Relaxed crystal structures

Tl4TiSe4 (P21/c), relaxed in r2SCAN+rVV10:
{"group": "P2_1/c", "cell": {"a": 8.514, "b": 8.39, "c": 15.698, "beta": 103.63}, "sites": [["Tl", "4e", 0.0332, -0.0034, 0.1252], ["Tl", "4e", 0.194, 0.6072, 0.13], ["Tl", "4e", 0.3913, 0.2058, 0.861], ["Tl", "4e", 0.4012, 0.1758, 0.1112], ["Ti", "4e", 0.2067, 0.6114, 0.8776], ["Se", "4e", 0.0511, 0.1761, 0.7158], ["Se", "4e", 0.1752, 0.1173, 0.4638], ["Se", "4e", 0.296, 0.6612, 0.4662], ["Se", "4e", 0.3969, 0.5523, 0.7924]]}

TlAgSe (Pnma), relaxed in r2SCAN+rVV10:
{"group": "Pnma", "cell": {"a": 8.302, "b": 4.654, "c": 7.482}, "sites": [["Tl", "4c", -0.006, 0.25, 0.6782], ["Ag", "4c", 0.1727, 0.25, 0.084], ["Se", "4c", 0.3197, 0.25, 0.3984]]}

Tl3SbSe3 (P213), relaxed in r2SCAN+rVV10:
{"group": "P2_13", "cell": {"a": 9.45}, "sites": [["Tl", "4a", 0.5905, 0.5905, 0.5905], ["Tl", "4a", 0.8052, 0.8052, 0.8052], ["Tl", "4a", 0.0505, 0.0505, 0.0505], ["Sb", "4a", 0.3021, 0.3021, 0.3021], ["Se", "12b", 0.0529, 0.2368, 0.3962]]}

Tl3BiSe3 (R3m), relaxed in r2SCAN+rVV10:
{"group": "R3m", "cell": {"a": 9.713, "c": 7.831}, "sites": [["Tl", "9b", 0.1266, -0.1266, 0.56], ["Bi", "3a", 0, 0, 0.1327], ["Se", "9b", 0.1377, -0.1377, -0.0423]]}

Tl3SbSe3 (R3m), relaxed in r2SCAN+rVV10:
{"group": "R3m", "cell": {"a": 9.832, "c": 7.559}, "sites": [["Tl", "9b", 0.1273, -0.1273, 0.56], ["Sb", "3a", 0, 0, 0.1384], ["Se", "9b", 0.133, -0.133, -0.0247]]}

Tl2Se (P31m), relaxed in r2SCAN+rVV10:
{"group": "P31m", "cell": {"a": 7.349, "c": 5.932}, "sites": [["Tl", "3c", 0.2799, 0, 0.285], ["Tl", "3c", 0.6152, 0, 0.7202], ["Se", "1a", 0, 0, -0.1139], ["Se", "2b", "1/3", "2/3", 0.0572]]}

Tl3AuSe2 (R-3c), relaxed in r2SCAN+rVV10:
{"group": "R-3c", "cell": {"a": 7.929, "c": 20.642}, "sites": [["Tl", "18e", 0.2601, 0, 0.25], ["Au", "6b", 0, 0, 0], ["Se", "12c", 0, 0, 0.1182]]}

K3AuSe2 (R-3c), relaxed in r2SCAN+rVV10:
{"group": "R-3c", "cell": {"a": 8.836, "c": 18.082}, "sites": [["K", "18e", 0.2907, 0, 0.25], ["Au", "6b", 0, 0, 0], ["Se", "12c", 0, 0, 0.1344]]}

Tl4PbSe3 (P4/ncc), relaxed in r2SCAN+rVV10:
{"group": "P4/ncc", "origin": 2, "cell": {"a": 8.49, "c": 12.782}, "sites": [["Tl", "16g", 0.3708, 0.9198, 0.4058], ["Pb", "4c", 0.25, 0.25, 0.2154], ["Se", "4c", 0.25, 0.25, -0.0066], ["Se", "8f", 0.4186, 0.5814, 0.25]]}

Tl2Se (Cmc21), relaxed in r2SCAN+rVV10:
{"group": "Cmc2_1", "cell": {"a": 12.838, "b": 7.427, "c": 12.058}, "sites": [["Tl", "4a", 0, 0.1466, 0.1385], ["Tl", "8b", 0.1572, 0.6766, 0.1292], ["Tl", "4a", 0, 0.491, 0.849], ["Tl", "8b", 0.1792, 0.0069, 0.8482], ["Se", "4a", 0, 0.843, 0.9703], ["Se", "8b", 0.3366, 0.8295, -0.0004]]}

Tl3AgSe2 (P21/c), relaxed in r2SCAN+rVV10:
{"group": "P2_1/c", "cell": {"a": 10.543, "b": 8.238, "c": 7.589, "beta": 86.33}, "sites": [["Tl", "4e", 0.1148, 0.6817, 1.0051], ["Tl", "4e", 0.669, 0.7019, 1.0243], ["Tl", "4e", 0.6069, 0.0844, 0.2039], ["Ag", "4e", 0.0841, 0.0674, 0.1471], ["Se", "4e", 0.1218, 0.3765, 0.2718], ["Se", "4e", 0.6864, 0.4262, 0.3138]]}

Tl4PbSe4 (P21/c), relaxed in r2SCAN+rVV10:
{"group": "P2_1/c", "cell": {"a": 8.445, "b": 8.434, "c": 15.803, "beta": 102.11}, "sites": [["Tl", "4e", 0.0316, -0.034, 0.1206], ["Tl", "4e", 0.2117, 0.5986, 0.1383], ["Tl", "4e", 0.4002, 0.2037, 0.8687], ["Tl", "4e", 0.3878, 0.1685, 0.1174], ["Pb", "4e", 0.1995, 0.6187, 0.8785], ["Se", "4e", 0.0825, 0.1956, 0.7242], ["Se", "4e", 0.1753, 0.1336, 0.4765], ["Se", "4e", 0.2965, 0.6245, 0.4719], ["Se", "4e", 0.4192, 0.5626, 0.7828]]}

Tl4TiTe4 (P21/c), relaxed in r2SCAN+rVV10:
{"group": "P2_1/c", "cell": {"a": 8.882, "b": 8.795, "c": 16.59, "beta": 102.56}, "sites": [["Tl", "4e", 0.0419, -0.0071, 0.1252], ["Tl", "4e", 0.1971, 0.6121, 0.1296], ["Tl", "4e", 0.3979, 0.2024, 0.8666], ["Tl", "4e", 0.3982, 0.1735, 0.1132], ["Ti", "4e", 0.2043, 0.6117, 0.8758], ["Te", "4e", 0.0632, 0.176, 0.7196], ["Te", "4e", 0.1729, 0.1233, 0.4671], ["Te", "4e", 0.2918, 0.6491, 0.4656], ["Te", "4e", 0.4092, 0.5502, 0.7898]]}
